Relaxed structures from a DFT study of these cases:
- off-center O on Ru's site in Ru (P63/mmc)
- interstitial O in Ru (P63/mmc)

They can include metastable forms and reference structures, such as a clean host or a free molecule. Learned potentials proposed many of the starting structures, and made any amorphous part.

A periodic cell (1 O and 216 Ru atoms), relaxed in r2SCAN:
217
Lattice="12.1703 -7.0265 0 0 -14.0531 0 0 0 -17.0541" pbc="T T T"
Ru 0 -12.492 -16.368
Ru 8.117 -17.178 -15.989
Ru 10.821 -17.166 -16.014
Ru 1.362 -14.837 -16.014
Ru 4.056 -14.833 -15.989
Ru 6.764 -14.835 -15.988
Ru 9.468 -14.832 -15.989
Ru 2.712 -12.499 -16.014
Ru 5.41 -12.494 -15.989
Ru 8.114 -12.492 -15.99
Ru 10.817 -12.489 -15.988
Ru 4.053 -10.151 -15.989
Ru 6.759 -10.151 -15.988
Ru 1.35 -10.139 -16.014
Ru 9.463 -10.149 -15.989
Ru 0 -7.808 -15.989
Ru 2.703 -7.805 -15.989
Ru 5.406 -7.808 -15.988
Ru 8.114 -7.807 -15.989
Ru 10.808 -7.81 -16.014
Ru 1.353 -5.462 -15.988
Ru 4.057 -5.465 -15.99
Ru 6.761 -5.468 -15.989
Ru 9.458 -5.473 -16.014
Ru 0 -3.119 -15.989
Ru 2.707 -3.122 -15.989
Ru 5.411 -3.125 -15.988
O 0 -12.492 -14.49
Ru 9.463 -17.955 -13.852
Ru 5.413 -15.617 -13.857
Ru 8.115 -15.616 -13.856
Ru 10.804 -15.605 -13.854
Ru 4.072 -13.265 -13.854
Ru 6.777 -13.275 -13.856
Ru 9.46 -13.257 -13.856
Ru 2.707 -10.929 -13.852
Ru 5.407 -10.93 -13.856
Ru 8.103 -10.942 -13.856
Ru 10.819 -10.928 -13.856
Ru 1.367 -8.578 -13.854
Ru 4.056 -8.59 -13.856
Ru 6.757 -8.59 -13.857
Ru 9.465 -8.605 -13.854
Ru 0 -6.241 -13.857
Ru 2.71 -6.231 -13.856
Ru 5.393 -6.249 -13.856
Ru 8.098 -6.238 -13.854
Ru 1.352 -3.902 -13.856
Ru 4.067 -3.916 -13.856
Ru 6.763 -3.904 -13.856
Ru 0 -1.564 -13.852
Ru 2.706 -1.579 -13.854
Ru 1.516 -13.367 -13.729
Ru 0 -10.741 -13.729
Ru 10.654 -6.34 -13.729
Ru 8.111 -17.175 -11.714
Ru 10.793 -17.154 -11.687
Ru 4.065 -14.839 -11.711
Ru 6.76 -14.834 -11.724
Ru 9.461 -14.824 -11.721
Ru 0 -12.492 -11.679
Ru 2.736 -12.481 -11.687
Ru 5.419 -12.492 -11.721
Ru 8.114 -12.492 -11.719
Ru 10.819 -12.492 -11.724
Ru 9.46 -10.158 -11.721
Ru 1.377 -10.128 -11.687
Ru 4.059 -10.148 -11.714
Ru 6.762 -10.148 -11.724
Ru 0 -7.798 -11.711
Ru 2.709 -7.798 -11.721
Ru 5.41 -7.808 -11.724
Ru 8.105 -7.812 -11.711
Ru 10.812 -7.84 -11.687
Ru 1.351 -5.466 -11.724
Ru 4.057 -5.465 -11.719
Ru 6.751 -5.466 -11.721
Ru 9.435 -5.454 -11.687
Ru 0 -3.125 -11.714
Ru 2.71 -3.132 -11.721
Ru 5.409 -3.122 -11.724
Ru 1.359 -0.813 -11.687
Ru 9.459 -17.953 -9.57
Ru 5.413 -15.617 -9.59
Ru 8.112 -15.613 -9.59
Ru 10.816 -15.605 -9.582
Ru 1.359 -13.276 -9.583
Ru 4.066 -13.275 -9.582
Ru 6.763 -13.273 -9.591
Ru 9.466 -13.27 -9.591
Ru 0 -10.923 -9.583
Ru 2.711 -10.926 -9.57
Ru 5.411 -10.93 -9.59
Ru 8.112 -10.932 -9.591
Ru 10.817 -10.932 -9.59
Ru 1.355 -8.578 -9.582
Ru 4.058 -8.586 -9.59
Ru 6.758 -8.59 -9.59
Ru 9.459 -8.595 -9.582
Ru 0 -6.242 -9.59
Ru 2.705 -6.244 -9.591
Ru 5.407 -6.247 -9.591
Ru 8.104 -6.249 -9.582
Ru 10.812 -6.25 -9.583
Ru 1.353 -3.906 -9.59
Ru 4.059 -3.905 -9.591
Ru 6.759 -3.904 -9.59
Ru 0 -1.569 -9.57
Ru 2.712 -1.568 -9.582
Ru 8.107 -17.172 -7.458
Ru 10.818 -17.171 -7.458
Ru 4.06 -14.836 -7.458
Ru 6.762 -14.833 -7.459
Ru 9.463 -14.831 -7.459
Ru 0 -12.492 -7.458
Ru 2.709 -12.494 -7.458
Ru 5.413 -12.491 -7.459
Ru 8.114 -12.492 -7.46
Ru 10.818 -12.492 -7.459
Ru 9.464 -10.153 -7.459
Ru 1.352 -10.145 -7.458
Ru 4.063 -10.146 -7.458
Ru 6.761 -10.15 -7.459
Ru 0 -7.803 -7.458
Ru 2.707 -7.804 -7.459
Ru 5.409 -7.807 -7.459
Ru 8.11 -7.809 -7.458
Ru 10.814 -7.809 -7.458
Ru 1.353 -5.465 -7.459
Ru 4.057 -5.465 -7.46
Ru 6.757 -5.465 -7.459
Ru 9.462 -5.468 -7.458
Ru 0 -3.13 -7.458
Ru 2.706 -3.126 -7.459
Ru 5.409 -3.123 -7.459
Ru 1.357 -0.783 -7.458
Ru 9.462 -17.954 -5.343
Ru 5.411 -15.616 -5.327
Ru 8.112 -15.612 -5.33
Ru 10.817 -15.609 -5.334
Ru 1.355 -13.274 -5.336
Ru 4.062 -13.274 -5.334
Ru 6.763 -13.273 -5.328
Ru 9.466 -13.271 -5.328
Ru 0 -10.927 -5.336
Ru 2.709 -10.928 -5.343
Ru 5.412 -10.93 -5.33
Ru 8.112 -10.931 -5.328
Ru 10.817 -10.932 -5.33
Ru 1.353 -8.582 -5.334
Ru 4.058 -8.586 -5.33
Ru 6.759 -8.589 -5.327
Ru 9.461 -8.592 -5.334
Ru 0 -6.243 -5.327
Ru 2.705 -6.244 -5.328
Ru 5.408 -6.246 -5.328
Ru 8.108 -6.248 -5.334
Ru 10.815 -6.248 -5.336
Ru 1.353 -3.906 -5.33
Ru 4.058 -3.904 -5.328
Ru 6.759 -3.903 -5.33
Ru 0 -1.566 -5.343
Ru 2.709 -1.565 -5.334
Ru 8.11 -17.174 -3.205
Ru 10.805 -17.167 -3.22
Ru 4.059 -14.835 -3.2
Ru 6.761 -14.833 -3.196
Ru 9.463 -14.83 -3.2
Ru 0 -12.492 -3.223
Ru 2.719 -12.485 -3.22
Ru 5.414 -12.492 -3.2
Ru 8.114 -12.492 -3.2
Ru 10.818 -12.492 -3.196
Ru 9.463 -10.154 -3.2
Ru 1.365 -10.14 -3.22
Ru 4.06 -10.147 -3.205
Ru 6.762 -10.149 -3.196
Ru 0 -7.804 -3.2
Ru 2.707 -7.803 -3.2
Ru 5.41 -7.807 -3.196
Ru 8.111 -7.809 -3.2
Ru 10.816 -7.823 -3.22
Ru 1.352 -5.466 -3.196
Ru 4.057 -5.465 -3.2
Ru 6.756 -5.465 -3.2
Ru 9.451 -5.459 -3.22
Ru 0 -3.127 -3.205
Ru 2.707 -3.127 -3.2
Ru 5.408 -3.123 -3.196
Ru 1.354 -0.796 -3.22
Ru 1.411 -13.306 -1.152
Ru 0 -10.862 -1.152
Ru 10.759 -6.28 -1.152
Ru 6.763 -17.955 -1.067
Ru 9.459 -17.953 -1.081
Ru 5.41 -15.615 -1.064
Ru 8.113 -15.617 -1.067
Ru 10.814 -15.609 -1.075
Ru 4.064 -13.272 -1.075
Ru 6.769 -13.272 -1.066
Ru 9.462 -13.266 -1.066
Ru 2.711 -10.926 -1.081
Ru 5.407 -10.929 -1.067
Ru 8.11 -10.937 -1.066
Ru 10.82 -10.93 -1.067
Ru 1.356 -8.582 -1.075
Ru 4.057 -8.59 -1.067
Ru 6.76 -8.588 -1.064
Ru 9.463 -8.594 -1.075
Ru 0 -6.245 -1.064
Ru 2.709 -6.239 -1.066
Ru 5.401 -6.246 -1.066
Ru 8.107 -6.245 -1.075
Ru 1.35 -3.903 -1.067
Ru 4.061 -3.91 -1.066
Ru 0 -1.569 -1.081
Ru 2.707 -1.568 -1.075

A periodic cell (1 O and 215 Ru atoms), relaxed in r2SCAN:
216
Lattice="12.1703 -7.0265 0 0 -14.0531 0 0 0 -17.0541" pbc="T T T"
Ru 8.105 -17.175 -15.989
Ru 10.78 -17.149 -15.999
Ru 4.056 -14.826 -15.99
Ru 6.763 -14.83 -15.989
Ru 9.481 -14.848 -15.986
Ru 2.712 -12.514 -15.991
Ru 5.402 -12.488 -15.988
Ru 8.116 -12.492 -15.988
Ru 10.815 -12.491 -15.988
Ru 12.167 -10.157 -15.989
Ru 1.337 -10.132 -15.991
Ru 4.07 -10.142 -15.993
Ru 6.76 -10.148 -15.989
Ru 9.481 -10.129 -15.989
Ru 0.006 -7.812 -15.99
Ru 2.704 -7.815 -15.988
Ru 5.409 -7.809 -15.989
Ru 8.111 -7.809 -15.988
Ru 10.816 -7.801 -15.993
Ru 1.356 -5.465 -15.989
Ru 4.058 -5.463 -15.988
Ru 6.786 -5.462 -15.989
Ru 9.47 -5.47 -15.993
Ru 2.7 -3.102 -15.986
Ru 5.408 -3.126 -15.988
Ru 1.356 -0.827 -15.999
O 0.699 -12.088 -15.483
Ru 9.468 -17.966 -13.866
Ru 2.704 -15.604 -13.853
Ru 5.411 -15.617 -13.857
Ru 8.116 -15.615 -13.853
Ru 10.827 -15.62 -13.853
Ru 1.345 -13.266 -13.878
Ru 6.761 -13.27 -13.858
Ru 9.468 -13.273 -13.858
Ru 0.002 -10.939 -13.878
Ru 5.413 -10.929 -13.857
Ru 8.12 -10.929 -13.859
Ru 10.819 -10.929 -13.854
Ru 4.06 -8.585 -13.857
Ru 6.76 -8.589 -13.854
Ru 9.465 -8.586 -13.856
Ru 12.164 -8.582 -13.866
Ru -0.001 -6.243 -13.857
Ru 2.706 -6.247 -13.858
Ru 5.413 -6.241 -13.859
Ru 8.115 -6.248 -13.856
Ru 1.353 -3.901 -13.853
Ru 4.057 -3.902 -13.858
Ru 6.763 -3.903 -13.854
Ru 4.071 -13.275 -13.848
Ru 2.728 -10.916 -13.843
Ru 1.358 -8.574 -13.848
Ru 10.809 -6.251 -13.829
Ru 9.467 -19.515 -11.725
Ru 12.167 -19.52 -11.72
Ru 8.113 -17.179 -11.726
Ru 10.818 -17.176 -11.729
Ru 4.059 -14.834 -11.725
Ru 6.762 -14.832 -11.724
Ru 9.469 -14.836 -11.726
Ru 2.702 -12.498 -11.723
Ru 5.413 -12.491 -11.722
Ru 8.113 -12.493 -11.726
Ru 10.817 -12.491 -11.725
Ru 1.345 -10.149 -11.723
Ru 4.06 -10.147 -11.722
Ru 6.763 -10.15 -11.724
Ru 9.467 -10.15 -11.723
Ru 12.168 -10.148 -11.726
Ru 0.001 -7.806 -11.725
Ru 2.707 -7.804 -11.722
Ru 5.409 -7.806 -11.724
Ru 8.113 -7.808 -11.725
Ru 10.821 -7.808 -11.725
Ru 1.354 -5.465 -11.724
Ru 4.056 -5.465 -11.726
Ru 6.762 -5.464 -11.723
Ru 2.704 -3.119 -11.726
Ru 5.409 -3.124 -11.725
Ru 1.353 -0.781 -11.729
Ru 9.465 -17.958 -9.594
Ru 12.167 -17.956 -9.598
Ru 5.409 -15.615 -9.593
Ru 8.114 -15.616 -9.594
Ru 10.817 -15.616 -9.594
Ru 1.351 -13.276 -9.598
Ru 4.056 -13.271 -9.592
Ru 6.762 -13.273 -9.592
Ru 9.466 -13.273 -9.593
Ru 2.704 -10.93 -9.601
Ru 5.409 -10.929 -9.593
Ru 8.113 -10.93 -9.592
Ru 10.818 -10.931 -9.593
Ru 1.353 -8.589 -9.592
Ru 4.057 -8.589 -9.593
Ru 6.762 -8.588 -9.591
Ru 9.466 -8.589 -9.593
Ru 12.168 -8.588 -9.594
Ru 0 -6.246 -9.593
Ru 2.705 -6.245 -9.592
Ru 5.408 -6.246 -9.592
Ru 8.113 -6.246 -9.593
Ru 10.816 -6.247 -9.591
Ru 1.351 -3.903 -9.594
Ru 4.056 -3.903 -9.593
Ru 6.761 -3.904 -9.593
Ru 2.703 -1.562 -9.594
Ru 8.115 -17.177 -7.459
Ru 10.818 -17.177 -7.46
Ru 4.057 -14.834 -7.463
Ru 6.762 -14.835 -7.462
Ru 9.466 -14.835 -7.461
Ru 0.001 -12.491 -7.458
Ru 2.703 -12.492 -7.465
Ru 5.408 -12.492 -7.461
Ru 8.114 -12.492 -7.461
Ru 10.818 -12.492 -7.461
Ru 1.351 -10.151 -7.465
Ru 4.053 -10.152 -7.46
Ru 6.76 -10.15 -7.461
Ru 9.466 -10.148 -7.461
Ru 0 -7.807 -7.463
Ru 2.703 -7.808 -7.461
Ru 5.408 -7.808 -7.461
Ru 8.113 -7.807 -7.46
Ru 10.818 -7.807 -7.464
Ru 1.351 -5.464 -7.462
Ru 4.057 -5.465 -7.461
Ru 6.762 -5.466 -7.461
Ru 9.466 -5.466 -7.464
Ru 0 -3.121 -7.459
Ru 2.704 -3.122 -7.461
Ru 5.409 -3.123 -7.461
Ru 1.352 -0.78 -7.46
Ru 9.467 -17.957 -5.318
Ru 5.409 -15.614 -5.331
Ru 8.114 -15.615 -5.329
Ru 10.817 -15.614 -5.331
Ru 1.352 -13.273 -5.33
Ru 4.057 -13.272 -5.33
Ru 6.761 -13.273 -5.33
Ru 9.466 -13.273 -5.33
Ru 0 -10.93 -5.33
Ru 2.702 -10.932 -5.319
Ru 5.408 -10.93 -5.329
Ru 8.113 -10.93 -5.33
Ru 10.818 -10.929 -5.329
Ru 1.353 -8.588 -5.33
Ru 4.056 -8.589 -5.329
Ru 6.762 -8.588 -5.329
Ru 9.467 -8.588 -5.329
Ru 0 -6.246 -5.331
Ru 2.704 -6.246 -5.33
Ru 5.409 -6.247 -5.33
Ru 8.114 -6.245 -5.329
Ru 10.819 -6.245 -5.327
Ru 1.352 -3.903 -5.329
Ru 4.057 -3.903 -5.33
Ru 6.762 -3.904 -5.329
Ru 0 -1.56 -5.318
Ru 2.704 -1.562 -5.331
Ru 12.168 -19.519 -3.187
Ru 8.113 -17.177 -3.195
Ru 10.821 -17.176 -3.193
Ru 1.353 -14.831 -3.193
Ru 4.058 -14.834 -3.199
Ru 6.761 -14.833 -3.198
Ru 9.465 -14.833 -3.199
Ru 2.704 -12.495 -3.197
Ru 5.41 -12.492 -3.197
Ru 8.112 -12.492 -3.197
Ru 10.818 -12.492 -3.199
Ru 4.055 -10.15 -3.197
Ru 1.349 -10.148 -3.197
Ru 6.762 -10.15 -3.199
Ru 9.467 -10.149 -3.198
Ru 0.001 -7.806 -3.199
Ru 2.704 -7.807 -3.197
Ru 5.409 -7.807 -3.199
Ru 8.113 -7.807 -3.194
Ru 10.817 -7.802 -3.194
Ru 1.353 -5.466 -3.198
Ru 4.056 -5.467 -3.197
Ru 6.762 -5.464 -3.198
Ru 9.47 -5.469 -3.194
Ru -0.001 -3.123 -3.195
Ru 2.705 -3.124 -3.199
Ru 5.408 -3.123 -3.199
Ru 10.845 -20.283 -1.06
Ru 9.469 -17.963 -1.058
Ru 12.154 -17.973 -1.09
Ru 5.411 -15.615 -1.065
Ru 8.115 -15.615 -1.07
Ru 10.819 -15.608 -1.072
Ru 1.33 -13.278 -1.09
Ru 4.058 -13.268 -1.062
Ru 6.76 -13.271 -1.063
Ru 9.465 -13.273 -1.065
Ru 2.691 -10.938 -1.071
Ru 5.409 -10.93 -1.07
Ru 8.118 -10.927 -1.064
Ru 10.819 -10.932 -1.069
Ru 1.357 -8.589 -1.062
Ru 4.057 -8.588 -1.07
Ru 6.759 -8.59 -1.067
Ru 9.461 -8.587 -1.069
Ru 12.167 -8.582 -1.058
Ru 8.112 -6.251 -1.069
Ru 0 -6.244 -1.065
Ru 2.705 -6.248 -1.063
Ru 5.414 -6.243 -1.064
Ru 1.353 -3.903 -1.07
Ru 4.056 -3.903 -1.065
Ru 6.76 -3.902 -1.069
Ru 2.711 -1.564 -1.072

A periodic cell (1 O and 215 Ru atoms), relaxed in r2SCAN:
216
Lattice="12.1703 -7.0265 0 0 -14.0531 0 0 0 -17.0541" pbc="T T T"
O 11.384 -19.972 -16.208
Ru 9.458 -19.501 -15.976
Ru 8.115 -17.189 -15.987
Ru 10.817 -17.145 -15.986
Ru 9.477 -14.856 -15.988
Ru 4.059 -14.835 -15.988
Ru 6.764 -14.831 -15.988
Ru 2.699 -12.491 -15.987
Ru 5.384 -12.497 -15.988
Ru 8.11 -12.495 -15.988
Ru 10.818 -12.492 -15.988
Ru 1.35 -10.155 -15.987
Ru 9.457 -10.165 -15.989
Ru 4.06 -10.148 -15.988
Ru 6.763 -10.148 -15.988
Ru 12.16 -10.142 -15.987
Ru 0 -7.805 -15.988
Ru 2.688 -7.826 -15.988
Ru 5.411 -7.806 -15.988
Ru 8.093 -7.819 -15.985
Ru 10.829 -7.823 -15.976
Ru 1.356 -5.464 -15.988
Ru 4.052 -5.466 -15.988
Ru 6.743 -5.464 -15.989
Ru 2.691 -3.102 -15.988
Ru 5.409 -3.123 -15.988
Ru 1.379 -0.797 -15.986
Ru 9.48 -17.95 -13.852
Ru 5.413 -15.615 -13.856
Ru 8.113 -15.618 -13.855
Ru 4.057 -13.276 -13.855
Ru 6.758 -13.272 -13.858
Ru 9.464 -13.277 -13.858
Ru 2.696 -10.935 -13.867
Ru 5.408 -10.931 -13.855
Ru 8.112 -10.931 -13.855
Ru 10.815 -10.93 -13.855
Ru 1.349 -8.586 -13.855
Ru 4.055 -8.588 -13.855
Ru 6.757 -8.59 -13.854
Ru 9.464 -8.598 -13.862
Ru 0.001 -6.242 -13.856
Ru 2.703 -6.249 -13.858
Ru 5.407 -6.247 -13.855
Ru 8.105 -6.242 -13.862
Ru 1.349 -3.903 -13.855
Ru 4.052 -3.902 -13.858
Ru 6.76 -3.906 -13.855
Ru 0.013 -1.552 -13.852
Ru 10.835 -20.289 -13.814
Ru 2.713 -15.616 -13.849
Ru 10.821 -15.607 -13.849
Ru 1.345 -13.254 -13.844
Ru 0.013 -10.945 -13.844
Ru 8.113 -17.177 -11.724
Ru 10.821 -17.176 -11.725
Ru 1.354 -14.831 -11.725
Ru 4.058 -14.834 -11.726
Ru 6.762 -14.834 -11.724
Ru 9.464 -14.834 -11.724
Ru 0.004 -12.489 -11.731
Ru 2.702 -12.495 -11.726
Ru 5.408 -12.491 -11.724
Ru 8.115 -12.492 -11.725
Ru 10.817 -12.492 -11.724
Ru 1.348 -10.15 -11.726
Ru 4.057 -10.15 -11.728
Ru 6.761 -10.15 -11.724
Ru 9.464 -10.149 -11.724
Ru 0.001 -7.806 -11.726
Ru 2.704 -7.808 -11.724
Ru 5.409 -7.807 -11.724
Ru 8.112 -7.808 -11.725
Ru 10.816 -7.805 -11.73
Ru 1.353 -5.464 -11.724
Ru 4.058 -5.464 -11.725
Ru 6.761 -5.467 -11.724
Ru 9.467 -5.468 -11.73
Ru -0.001 -3.123 -11.724
Ru 2.704 -3.124 -11.724
Ru 5.408 -3.124 -11.724
Ru 9.467 -17.958 -9.601
Ru 5.409 -15.615 -9.592
Ru 8.114 -15.615 -9.593
Ru 10.818 -15.614 -9.592
Ru 1.353 -13.272 -9.593
Ru 4.057 -13.272 -9.593
Ru 6.762 -13.272 -9.592
Ru 9.466 -13.272 -9.592
Ru 0.001 -10.93 -9.593
Ru 2.703 -10.931 -9.602
Ru 5.408 -10.93 -9.593
Ru 8.113 -10.93 -9.592
Ru 10.818 -10.929 -9.593
Ru 1.353 -8.588 -9.593
Ru 4.056 -8.589 -9.593
Ru 6.761 -8.588 -9.593
Ru 9.466 -8.588 -9.592
Ru 0 -6.246 -9.592
Ru 2.705 -6.246 -9.592
Ru 5.409 -6.246 -9.592
Ru 8.113 -6.246 -9.592
Ru 10.818 -6.246 -9.59
Ru 1.352 -3.903 -9.593
Ru 4.057 -3.903 -9.592
Ru 6.762 -3.904 -9.593
Ru -0.001 -1.56 -9.601
Ru 2.705 -1.562 -9.592
Ru 8.116 -17.177 -7.462
Ru 10.819 -17.176 -7.459
Ru 1.353 -14.833 -7.459
Ru 4.057 -14.834 -7.461
Ru 6.762 -14.834 -7.461
Ru 9.467 -14.834 -7.461
Ru -0.001 -12.492 -7.463
Ru 2.704 -12.492 -7.461
Ru 5.408 -12.491 -7.461
Ru 8.114 -12.491 -7.461
Ru 10.818 -12.49 -7.461
Ru 1.351 -10.15 -7.461
Ru 4.054 -10.151 -7.461
Ru 6.76 -10.149 -7.461
Ru 9.466 -10.148 -7.462
Ru 0 -7.807 -7.461
Ru 2.704 -7.809 -7.461
Ru 5.409 -7.809 -7.461
Ru 8.113 -7.808 -7.461
Ru 10.819 -7.806 -7.461
Ru 1.353 -5.464 -7.461
Ru 4.057 -5.465 -7.461
Ru 6.763 -5.466 -7.462
Ru 9.467 -5.465 -7.461
Ru 0 -3.12 -7.462
Ru 2.704 -3.122 -7.461
Ru 5.41 -3.123 -7.461
Ru 9.467 -17.956 -5.328
Ru 5.41 -15.615 -5.331
Ru 8.114 -15.614 -5.329
Ru 10.818 -15.614 -5.33
Ru 1.352 -13.271 -5.327
Ru 4.058 -13.271 -5.329
Ru 6.762 -13.272 -5.331
Ru 9.467 -13.271 -5.331
Ru 0.002 -10.931 -5.327
Ru 2.703 -10.931 -5.32
Ru 5.408 -10.93 -5.328
Ru 8.114 -10.93 -5.329
Ru 10.819 -10.929 -5.329
Ru 1.353 -8.588 -5.329
Ru 4.057 -8.589 -5.328
Ru 6.762 -8.588 -5.329
Ru 9.467 -8.588 -5.329
Ru 0 -6.245 -5.331
Ru 2.705 -6.246 -5.331
Ru 5.41 -6.246 -5.329
Ru 8.114 -6.245 -5.329
Ru 10.817 -6.247 -5.325
Ru 1.353 -3.904 -5.329
Ru 4.058 -3.903 -5.331
Ru 6.763 -3.904 -5.329
Ru 0.002 -1.561 -5.328
Ru 2.705 -1.562 -5.33
Ru 8.114 -17.174 -3.199
Ru 10.818 -17.175 -3.2
Ru 4.06 -14.834 -3.197
Ru 6.763 -14.833 -3.198
Ru 9.464 -14.832 -3.199
Ru 0 -12.492 -3.192
Ru 2.705 -12.494 -3.194
Ru 5.409 -12.491 -3.198
Ru 8.115 -12.492 -3.197
Ru 10.817 -12.491 -3.198
Ru 6.762 -10.15 -3.199
Ru 1.35 -10.148 -3.194
Ru 4.057 -10.149 -3.194
Ru 9.465 -10.148 -3.199
Ru 0.001 -7.805 -3.197
Ru 2.705 -7.807 -3.198
Ru 5.409 -7.807 -3.199
Ru 8.113 -7.807 -3.193
Ru 10.816 -7.812 -3.197
Ru 1.354 -5.464 -3.198
Ru 4.058 -5.464 -3.197
Ru 6.762 -5.467 -3.199
Ru 9.461 -5.465 -3.197
Ru 0.002 -3.124 -3.199
Ru 2.705 -3.125 -3.199
Ru 5.409 -3.124 -3.198
Ru 1.353 -0.781 -3.2
Ru 10.841 -20.285 -1.085
Ru 9.478 -17.939 -1.073
Ru 2.714 -15.615 -1.073
Ru 5.415 -15.615 -1.067
Ru 8.114 -15.618 -1.066
Ru 10.822 -15.606 -1.073
Ru 1.36 -13.255 -1.089
Ru 4.059 -13.275 -1.066
Ru 6.758 -13.271 -1.064
Ru 9.464 -13.277 -1.064
Ru 0.019 -10.932 -1.089
Ru 2.698 -10.934 -1.056
Ru 5.409 -10.932 -1.066
Ru 8.113 -10.93 -1.067
Ru 10.817 -10.929 -1.066
Ru 1.351 -8.585 -1.066
Ru 4.055 -8.587 -1.066
Ru 6.758 -8.59 -1.068
Ru 9.459 -8.598 -1.063
Ru 0.002 -6.24 -1.067
Ru 2.704 -6.249 -1.064
Ru 5.409 -6.247 -1.067
Ru 8.101 -6.246 -1.063
Ru 1.349 -3.901 -1.066
Ru 4.052 -3.903 -1.064
Ru 6.762 -3.905 -1.066
Ru 0.021 -1.56 -1.073
